Relaxed structures: amorphous Si66Al26Ba8 oxynitride with 34% N

A learned potential made each cell by melting and quenching, and DFT then relaxed it at 0 K.

A cell of the glass, with its volume free (Al10Ba3N20O40Si26), relaxed in r2SCAN+rVV10:
99
Lattice="10.6885 0 0 0 10.6885 0 0 0 10.6885" pbc="T T T"
N 3.527 9.194 0.047
Ba 3.81 4.065 0.312
Si 1.885 8.85 0.303
Si 10.226 10.474 0.326
Al 1.521 1.737 0.436
O 6.299 5.389 0.403
Si 6.749 6.998 0.392
N 7.212 2.613 0.725
Si 5.117 9.634 0.727
N 0.133 5.39 0.83
Si 9.059 5.419 0.888
O 9.466 9.218 0.921
N 5.493 7.929 1.026
O 9.863 3.058 1.135
N 8.35 6.972 1.068
Si 8.7 1.943 1.194
O 0.61 0.516 1.254
O 3.492 6.311 1.308
Si 6.761 4.102 1.409
N 1.807 2.993 1.719
Si 0.409 3.911 1.733
O 1.484 8.602 1.805
O 8.168 4.649 2.059
Si 8.968 8.221 2.097
O 5.547 10.23 2.222
O 5.498 3.896 2.344
Al 4.383 7.196 2.472
O 8.801 1.235 2.6
O 3.062 0.603 3.129
O 0.086 4.372 3.25
N 7.858 8.976 3.165
Al 2.089 2.067 3.306
N 10.072 7.884 3.369
Al 1.221 7.964 3.421
Si 6.518 9.94 3.525
N 3.613 8.422 3.745
O 5.276 6.517 3.855
O 1.712 6.361 4.005
Si 3.08 10.016 4.112
Si 1.255 4.866 4.25
O 6.895 0.6 4.341
Al 8.618 1.024 4.304
O 2.428 3.666 4.271
Si 9.053 8.733 4.444
O 1.478 9.589 4.516
Ba 6.266 4.05 4.693
N 1.026 1.596 4.775
Si 4.846 7.764 4.833
O 5.906 9.02 4.791
N 9.571 10.27 4.987
Si 0.471 0.075 5.328
O 8.95 2.396 5.308
N 8.686 5.001 5.335
O 3.834 10.466 5.518
O 8.46 7.807 5.705
Si 1.76 2.77 5.819
N 0.674 4.299 5.825
O 3.353 2.305 6.001
Si 9.565 3.735 5.956
Si 8.914 6.316 6.303
O 4.878 7.302 6.394
Si 4.013 0.978 6.594
O 2.609 5.89 6.747
O 10.539 6.593 6.743
O 0.788 0.053 6.906
O 5.54 1.628 6.869
Si 1.088 5.574 7.069
O 4.985 4.356 7.242
Ba 6.681 9.361 7.32
O 1.487 2.623 7.449
Al 4.202 6.004 7.45
N 9.654 3.578 7.732
Si 5.626 3.009 7.844
N 8.109 5.948 7.78
O 1.388 8.412 7.848
Al 1.879 10.105 8.045
N 3.531 0.216 8.066
O 9.161 8.778 8.298
Si 0.478 3.316 8.508
Si 8.319 4.371 8.5
N 7.117 3.128 8.577
Si 0.026 8.542 8.694
N 1.056 4.99 8.765
Al 8.528 7.196 9.014
O 4.267 6.365 9.139
O 4.882 2.308 9.207
O 10.285 7.131 9.545
Si 4.163 0.75 9.553
O 6.984 7.683 9.62
O 0.654 2.43 9.805
Al 6.635 1.801 9.946
N 0.69 9.709 9.862
O 8.695 4.925 10.038
Si 0.76 6.052 10.071
N 5.655 0.113 10.182
O 1.903 7.257 10.278
Al 3.859 7.283 10.531
O 9.014 0.848 10.63
O 3.094 1.265 10.615

A cell of the glass, with its volume free (Al10Ba3N20O40Si26), relaxed in r2SCAN+rVV10:
99
Lattice="10.9346 0 0 0 10.9346 0 0 0 10.9346" pbc="T T T"
Si 6.971 3.42 0.141
Si 9.815 2.381 0.212
O 5.782 10.173 0.221
N 5.46 2.536 0.299
Si 10.699 5.226 0.465
O 3.518 9.372 0.492
N 0.892 10.062 0.552
Si 6.822 9.01 0.677
Si 2.024 8.854 0.797
N 10.326 3.696 1.178
Si 3.933 2.454 1.252
N 9.748 1.159 1.506
O 7.602 3.933 1.54
O 8.027 9.763 1.482
O 6.073 8.077 1.723
O 3.734 0.894 1.771
O 0.26 6.153 1.754
Al 0.327 0.061 1.925
O 1.925 8.161 2.217
N 3.656 6.012 2.333
Al 1.875 6.439 2.399
Si 8.831 10.9 2.385
Al 10.654 2.564 2.573
O 1.124 1.458 2.667
N 3.391 3.156 2.662
Al 5.188 6.928 2.741
Si 7.165 4.371 3.031
O 6.548 5.854 3.022
O 10.153 10.088 3.005
Ba 5.552 10.562 3.002
Ba 9.085 7.296 3.13
Al 2.806 1.389 3.242
Si 3.44 4.679 3.319
O 7.91 0.38 3.608
O 6.317 3.144 3.559
O 1.753 5.007 3.725
O 8.521 4.635 3.948
O 4.958 8.089 4.051
O 10.199 2.649 4.233
O 2.513 10.854 4.343
O 4.228 1.503 4.495
Al 5.056 3.062 4.719
O 4.234 4.604 4.719
Si 9.404 3.803 5.053
Si 1.278 4.838 5.316
Si 3.627 0.296 5.473
Si 5.238 8.434 5.584
Ba 9.615 0.173 5.664
N 10.554 4.823 5.739
O 4.808 10.076 5.681
O 2.02 3.44 5.801
N 9.567 7.483 5.781
O 1.426 6.381 5.861
O 6.798 8.006 5.879
O 8.449 2.995 6.102
O 5.76 2.567 6.175
Si 10.76 6.47 6.452
O 4.27 7.695 6.614
Si 8.238 7.931 6.738
N 3.047 0.977 6.908
Si 7.045 3.01 6.95
Si 2.005 2.36 7.027
O 0.491 1.729 7.185
O 8.296 9.509 7.239
O 6.823 4.525 7.502
O 7.171 1.857 8.077
N 0.125 6.59 8.122
Si 4.206 7.521 8.223
N 8.282 7.178 8.319
Al 2.983 10.698 8.301
O 2.144 3.176 8.422
O 9.535 0.795 8.505
O 5.449 6.474 8.622
O 3.011 6.555 8.58
Si 0.181 1.087 8.689
Si 5.811 4.863 8.744
O 4.789 3.536 8.75
N 4.125 9.195 8.809
N 1.177 10.601 8.798
Al 8.266 9.186 9.008
Si 9.838 7.141 9.123
Si 8.09 1.184 9.204
Al 1.511 6.377 9.288
O 4.137 0.668 9.559
N 9.974 8.81 9.565
O 7.588 10.673 9.624
Si 4.394 2.412 9.863
Si 0.504 9.467 9.93
N 0.221 2.199 10.006
Si 1.58 3.335 9.993
Al 7.7 6.364 9.964
N 6.69 4.856 10.182
O 1.503 8.028 10.295
Si 4.45 10.03 10.264
N 8.257 2.388 10.417
N 1.141 4.939 10.374
O 7.305 8.13 10.369
N 9.49 6.122 10.516
N 2.996 2.764 10.768

A cell of the glass, with its volume free (Al10Ba3N20O38Si25), relaxed in r2SCAN+rVV10:
96
Lattice="11.0294 0 0 0 11.0294 0 0 0 11.0294" pbc="T T T"
O 10.596 6.376 0.021
Al 7.317 8.304 0.008
Si 1.775 9.19 0.018
Al 6.389 3.039 0.243
N 3.154 8.486 0.736
Si 3.295 6.808 0.902
O 7.933 3.247 1.121
O 0.527 8.918 1.114
N 4.825 6.157 1.262
N 8.238 0.02 1.43
O 5.071 3.042 1.435
O 5.307 10.367 1.591
N 7.099 7.804 1.891
Al 8.281 1.788 1.965
O 2.21 6.203 1.966
Ba 9.285 5.762 2.165
Al 4.012 9.351 2.178
Si 6.718 10.809 2.184
Si 5.785 6.868 2.405
O 6.537 1.371 2.748
Si 5.167 2.342 2.824
Ba 10.79 10.525 3.046
O 6.497 5.586 3.169
N 4.709 7.913 3.211
O 9.32 1.78 3.399
O 9.151 8.292 3.439
Si 7.578 8.497 3.438
O 3.11 10.22 3.408
Si 1.528 6.107 3.467
O 3.871 1.834 3.603
O 0.233 7.068 3.627
O 6.984 10.005 3.587
O 1.062 4.57 3.708
O 8.209 3.954 4.048
O 5.659 3.265 4.187
Si 6.712 4.509 4.328
Si 9.024 2.683 4.718
O 2.46 6.517 4.769
Si 5.127 8.215 4.777
N 6.784 7.825 4.939
Al 10.194 7.869 4.885
Si 3.216 10.422 5.018
Al 4.34 2.194 5.275
Al 0.814 3.981 5.342
O 10.333 3.174 5.443
O 10.057 9.604 5.377
O 9.098 6.59 5.495
N 3.87 8.892 5.616
N 1.648 10.853 5.595
O 8.042 2.027 5.846
N 6.586 5.207 5.848
N 4.265 0.484 5.94
Si 7.576 6.673 5.995
N 1.895 2.718 6.168
Si 1.707 6.745 6.236
O 0.64 8.006 6.211
O 0.855 5.368 6.476
Al 0.337 9.842 6.472
Si 1.517 1.116 6.705
N 4.501 3.377 6.706
Si 5.838 4.335 7.143
Si 3.798 8.459 7.307
Si 7.916 2.13 7.477
Si 3.001 3.063 7.462
N 2.809 7.055 7.471
Si 3.996 0.182 7.626
O 7.609 6.864 7.62
N 0.306 0.346 7.754
O 7.006 3.439 7.837
N 5.331 8.277 7.795
O 3.085 9.84 7.885
O 7.387 0.746 8.06
N 2.802 1.391 8.064
O 5.262 5.577 8.129
O 9.382 2.42 8.163
O 2.634 4.247 8.506
Al 3.468 5.786 8.546
Si 6.231 7.129 8.458
O 5.056 0.184 8.786
Si 10.298 1.254 8.925
Ba 10.889 4.732 8.972
Si 6.534 0.303 9.431
Al 1.615 0.772 9.372
O 0.545 2.189 9.513
O 0.905 8.349 9.896
N 9.742 0.364 10.143
N 6.425 6.974 10.126
N 7.139 9.971 10.192
O 5.822 4.365 10.34
O 3.623 6.131 10.295
O 6.51 1.586 10.398
Si 5.361 5.816 10.736
O 2.01 10.734 10.651
Si 8.692 10.373 10.873
Si 10.66 7.997 10.987
N 9.147 8.679 11.015

A cell of the glass, with its volume free (Al10Ba3N20O38Si25), relaxed in r2SCAN+rVV10:
96
Lattice="10.9151 0 0 0 10.9151 0 0 0 10.9151" pbc="T T T"
O 3.592 6.109 0.047
N 4.054 10.762 0.011
Al 9.858 2.814 0.249
O 8.307 8.342 0.349
Al 5.159 6.298 0.744
N 5.531 8.186 0.704
N 0.492 3.856 0.792
Si 4.366 9.359 0.781
O 1.379 7.329 0.954
O 4.878 2.493 1.191
O 1.309 10.275 1.264
Ba 2.277 1.704 1.451
O 9.366 2.25 1.865
O 3.462 8.948 2.044
O 5.565 5.288 2.124
Si 0.682 4.626 2.306
Al 5.39 3.623 2.46
O 10.683 6.04 2.456
Si 1.247 6.901 2.517
Ba 8.018 6.52 2.612
Si 2.038 9.658 2.552
N 2.124 5.443 2.814
O 9.823 10.074 2.899
Si 9.609 2.941 3.281
O 0.218 3.492 3.369
N 1.221 8.334 3.378
N 2.38 0.071 3.512
O 6.371 2.637 3.632
O 8.549 4.105 3.626
O 4.241 3.541 3.849
Al 10.567 8.919 3.982
Al 9.1 0.135 4.092
O 5.192 0.401 4.299
Al 3.151 5.001 4.287
O 9.178 7.887 4.588
Si 3.486 0.173 4.675
N 9.232 1.871 4.65
Si 5.073 2.224 4.717
Al 7.624 3.158 4.898
N 7.659 10.222 4.9
O 3.869 6.214 5.274
O 0.844 1.986 5.374
O 2.201 4.157 5.446
N 3.565 1.707 5.474
Si 6.351 0.084 5.565
Si 8.674 9.037 5.621
O 3.666 9.772 5.563
N 10.174 9.998 5.566
O 6.967 4.54 5.707
Si 2.221 2.659 5.878
N 6.349 1.801 5.983
Si 10.296 2.052 6.064
O 9.588 3.313 6.75
Si 4.002 6.404 6.881
Si 4.267 9.48 7.036
N 5.905 10.044 6.981
Si 0.104 10.283 6.993
O 8.208 8.589 7.092
Si 6.495 4.999 7.166
O 5.644 6.364 7.162
N 3.556 7.969 7.397
N 10.823 0.992 7.454
O 2.198 2.625 7.567
O 5.326 3.807 7.609
Al 6.024 2.2 7.789
O 3.283 5.31 7.832
N 0.771 9.135 7.893
Si 7.128 9.381 8.032
N 3.342 10.276 8.213
N 7.732 4.89 8.312
Si 2.357 8.818 8.319
Al 9.104 3.616 8.437
Si 0.971 1.925 8.535
O 7.731 2.122 8.487
Al 3.62 3.72 8.489
O 8.015 10.504 8.835
N 4.618 1.85 9.142
O 6.52 8.422 9.133
N 0.019 3.196 9.207
Si 3.526 0.465 9.462
O 1.88 1.026 9.58
Si 8.017 0.991 9.667
O 1.15 5.803 9.815
O 2.349 8.207 9.821
O 2.621 3.63 9.961
Si 7.31 4.792 9.96
Si 1.113 4.205 10.147
O 6.107 3.702 10.263
O 9.439 1.213 10.365
O 8.701 3.96 10.403
Si 5.533 2.221 10.637
Si 2.207 6.787 10.582
Si 6.925 7.87 10.637
O 6.784 1.154 10.714
N 6.787 6.166 10.734
Ba 10.484 9.457 10.72

A cell of the glass, with its volume free (Al10Ba3N20O40Si26), relaxed in r2SCAN+rVV10:
99
Lattice="10.7582 0 0 0 10.7582 0 0 0 10.7582" pbc="T T T"
Ba 5.954 2.815 0.046
N 0.14 8.413 0.049
Si 3.089 10.753 0.228
N 0.376 3.78 0.278
Si 3.466 5.741 0.295
O 9.001 2.035 0.46
O 2.064 6.501 0.548
N 5.769 8.113 0.64
O 4.645 0.017 0.742
Si 5.989 9.845 0.833
Si 1.533 7.997 0.904
Si 7.207 7.013 1.028
N 8.545 7.999 0.965
O 2.351 0.948 1.32
O 4.383 5.844 1.632
O 9.52 10.485 1.654
Si 9.363 1.314 1.926
Si 0.165 3.63 1.997
Si 8.597 9.236 2.206
N 6.961 10.063 2.254
N 0.127 1.933 2.394
O 9.472 4.258 2.422
Al 5.03 7.455 2.36
O 6.367 3.978 2.523
O 6.694 6.663 2.498
O 1.476 8.001 2.539
O 3.907 8.795 2.515
Si 1.54 1.043 2.713
N 8.143 1.794 3.013
O 1.306 4.3 2.986
Al 5.057 4.939 3.124
Al 7.947 3.703 3.225
Si 6.987 0.624 3.424
Si 2.543 8.972 3.381
N 1.687 10.395 3.634
O 5.567 1.281 3.706
N 9.056 8.671 3.678
O 2.275 1.986 3.92
O 3.805 3.991 3.854
O 4.702 6.565 3.932
Si 2.274 3.672 4.187
Ba 10.336 6.364 4.253
O 8.012 4.783 4.663
O 2.991 8.474 4.871
O 7.589 10.645 5.002
Al 2.269 0.461 5.168
Si 3.761 7.037 5.18
Si 8.488 9.105 5.158
Al 4.935 1.551 5.314
O 2.45 6.144 5.301
O 3.94 0.16 5.519
N 1.62 3.735 5.756
O 7.404 8.107 5.791
O 5.872 4.327 6.014
O 6.399 1.788 6.212
Si 7.502 4.594 6.203
O 9.603 9.494 6.264
O 4.771 7.298 6.405
O 3.976 2.623 6.483
Si 7.404 0.642 6.578
O 8.625 3.468 6.647
O 0.158 6.095 6.721
N 1.669 1.039 6.775
Si 2.297 2.615 6.802
Al 1.888 5.311 6.756
Al 6.467 7.273 6.968
Si 4.799 3.965 7.236
O 3.56 4.962 7.367
N 8.764 1.022 7.512
N 7.473 5.771 7.455
O 6.654 10.295 7.517
Ba 3.735 9.422 7.594
Al 9.728 10.172 7.865
Si 9.017 2.631 7.955
N 1.129 8.093 8.238
Si 0.26 6.636 8.261
O 2.085 2.9 8.442
Al 1.399 1.2 8.601
O 5.522 3.505 8.559
N 6.09 8.143 8.61
O 1.317 5.383 8.657
O 10.454 2.32 8.883
Si 7.123 9.483 8.879
Si 8.163 5.525 9.017
O 0.418 10.521 8.975
N 8.761 9.162 9.07
N 8.587 3.808 9.262
N 9.575 6.523 9.29
O 2.873 0.686 9.534
Si 1.077 9.085 9.554
Al 1.726 4.085 9.752
O 4.235 6.495 9.827
Si 5.691 7.173 9.898
Si 9.377 8.012 10.2
O 6.675 10.374 10.191
Si 9.803 3.096 10.265
N 7.019 6.08 10.32
O 3.202 4.21 10.686
N 2.433 9.203 10.723
